Relaxed structures: Fm-3m Co(111) on Fm-3m MgO(100)

5 cells of Co(111) on 3 of MgO(100), with [1-21] along [001]; the film is strained by +1.4% and −2.4% in the plane and +0.6% along its normal. The learned potential PET-MAD placed the film on the substrate, for up to three pairs of terminations. DFT then relaxed up to 6 Å on each side of the interface, with the rest of the substrate held and the rest of the film rigid, and the same atoms of each slab alone.

The interface (Co30Mg27O27), relaxed in r2SCAN+rVV10:
84
Lattice="2.9591 2.9591 0 -5.9181 2.9591 0 0 0 43.2" pbc="T T F"
O -1.482 1.479 6.808
O 1.477 1.479 6.808
Mg -2.962 2.959 6.824
Mg -0.003 2.959 6.824
Mg 2.956 2.959 6.824
O -1.482 4.438 6.808
Mg -1.482 1.479 8.912
Mg 1.477 1.479 8.912
O -2.962 2.958 8.931
O -0.003 2.958 8.931
O 2.956 2.958 8.931
Mg -1.482 4.439 8.912
O -1.481 1.479 11.024
O 1.478 1.479 11.024
Mg -2.961 2.959 11.007
Mg -0.002 2.959 11.007
Mg 2.957 2.959 11.007
O -1.481 4.438 11.024
O 0 0 13.107
Mg -1.479 1.48 13.107
Mg 1.48 1.48 13.107
O -2.959 2.959 13.107
O 0 2.959 13.107
Mg -1.479 4.439 13.107
Mg 0 0 15.199
O -1.479 1.48 15.199
O 1.48 1.48 15.199
Mg -2.959 2.959 15.199
Mg 0 2.959 15.199
O -1.479 4.439 15.199
O 0 0 17.291
Mg -1.479 1.48 17.291
Mg 1.48 1.48 17.291
O -2.959 2.959 17.291
O 0 2.959 17.291
Mg -1.479 4.439 17.291
O -1.493 1.466 19.394
O 1.466 1.467 19.394
Mg -2.973 2.946 19.397
Mg -0.014 2.946 19.398
Mg 2.946 2.946 19.398
O -1.494 4.425 19.394
Mg -1.507 1.452 21.501
Mg 1.452 1.454 21.501
O -2.989 2.929 21.501
O -0.034 2.937 21.499
Mg -1.51 4.409 21.502
O -2.982 5.886 21.499
O -1.536 1.445 23.585
Mg -3.006 2.915 23.61
Mg -0.03 2.914 23.623
Mg 2.915 2.93 23.625
O -4.475 4.386 23.578
O -1.533 4.384 23.668
Co -1.765 4.098 25.992
Co -2.316 1.67 26.205
Co -4.185 3.528 26.23
Co -0.001 2.283 26.366
Co 2.353 2.886 26.373
Co -3.771 2.072 28.115
Co -1.42 2.692 28.192
Co -3.15 4.426 28.198
Co 0.403 0.898 28.273
Co 0.968 3.292 28.266
Co -2.756 3.096 30.244
Co -0.392 3.703 30.25
Co -0.971 1.341 30.262
Co 1.406 1.923 30.263
Co -2.149 5.461 30.252
Co -2.323 1.76 32.271
Co 0.044 2.352 32.271
Co 2.412 2.943 32.271
Co -4.098 3.535 32.271
Co -1.731 4.127 32.271
Co 0.439 0.971 34.305
Co -3.704 2.154 34.305
Co -1.336 2.746 34.305
Co 1.031 3.338 34.305
Co -3.112 4.522 34.305
Co -0.942 1.365 36.338
Co 1.425 1.957 36.338
Co -5.085 2.549 36.338
Co -2.717 3.141 36.338
Co -0.35 3.732 36.338

The strained slab of Fm-3m Co(111) alone (Co30), relaxed in r2SCAN+rVV10:
30
Lattice="2.9591 2.9591 0 -5.9181 2.9591 0 0 0 24" pbc="T T F"
Co -2.456 1.618 6.986
Co -0.089 2.21 6.986
Co 2.278 2.802 6.986
Co -4.232 3.394 6.986
Co -1.864 3.986 6.986
Co 0.323 0.843 8.944
Co -3.82 2.026 8.944
Co -1.452 2.618 8.944
Co 0.915 3.21 8.944
Co -3.228 4.394 8.944
Co -1.047 1.249 10.993
Co 1.32 1.841 10.993
Co -2.823 3.024 10.993
Co -0.456 3.616 10.993
Co -2.231 5.392 10.993
Co -2.421 1.655 13.017
Co -0.054 2.247 13.017
Co 2.313 2.839 13.017
Co -4.197 3.43 13.017
Co -1.83 4.022 13.017
Co 0.34 0.866 15.051
Co -3.802 2.05 15.051
Co -1.435 2.641 15.051
Co 0.932 3.233 15.051
Co -3.211 4.417 15.051
Co -1.04 1.26 17.084
Co 1.327 1.852 17.084
Co -2.816 3.036 17.084
Co -0.449 3.628 17.084
Co -2.224 5.403 17.084
